Relaxed surfaces of KPt2S3 (P-3m1)

Miller indices refer to the conventional cell with roughly a = 7.1 Å, c = 6.2 Å. A slab's termination, or an adsorbate's site, needn't be the most stable one. Unless it was free, the lattice is the bulk crystal's, which may come from another functional.

A (0001) slab (4 K, 8 Pt and 12 S atoms), relaxed in r2SCAN+rVV10:
24
Lattice="7.0685 0 0 -3.5342 6.1215 0 0 0 27.0479" pbc="T T F"
K 0 4.081 7.896
S 1.798 1.038 9.172
S 5.271 1.038 9.172
S 3.534 4.046 9.172
Pt 0 0 10.364
Pt 3.534 0.006 10.358
Pt 1.773 3.058 10.358
Pt 5.296 3.058 10.358
S 0 2.083 11.537
S -1.73 5.08 11.537
S 1.73 5.08 11.537
K 3.534 2.04 12.979
K 0 4.081 14.069
S 1.804 1.042 15.511
S 5.264 1.042 15.511
S 3.534 4.038 15.511
Pt 0 0 16.684
Pt -1.762 3.064 16.69
Pt 1.762 3.064 16.69
Pt 0 6.115 16.69
S 0 2.076 17.876
S -1.736 5.084 17.876
S 1.736 5.084 17.876
K 3.534 2.04 19.152

A (0001) slab (6 K, 12 Pt and 18 S atoms), relaxed in r2SCAN+rVV10 with the first 14 atoms held:
36
Lattice="7.0685 0 0 -3.5342 6.1215 0 0 0 33.3358" pbc="T T F"
K 3.534 2.04 12.98
K 0 4.081 14.068
S 1.8 1.039 15.492
S 5.268 1.039 15.492
S 3.534 4.043 15.492
Pt 0 0 16.668
Pt 3.534 0 16.668
Pt -1.767 3.061 16.668
Pt 1.767 3.061 16.668
S 0 2.079 17.844
S -1.734 5.082 17.844
S 1.734 5.082 17.844
K 3.534 2.04 19.268
K 0 4.081 20.356
K 0 4.081 7.896
S 1.798 1.038 9.172
S 5.271 1.038 9.172
S 3.534 4.046 9.172
Pt 0 0 10.364
Pt 3.534 0.006 10.358
Pt 1.773 3.058 10.358
Pt 5.296 3.058 10.358
S 0 2.083 11.537
S -1.73 5.08 11.537
S 1.73 5.08 11.537
S 1.804 1.042 21.799
S 5.264 1.042 21.799
S 3.534 4.038 21.799
Pt 0 0 22.972
Pt -1.762 3.064 22.978
Pt 1.762 3.064 22.978
Pt 0 6.115 22.978
S 0 2.076 24.164
S -1.736 5.084 24.164
S 1.736 5.084 24.164
K 3.534 2.04 25.44
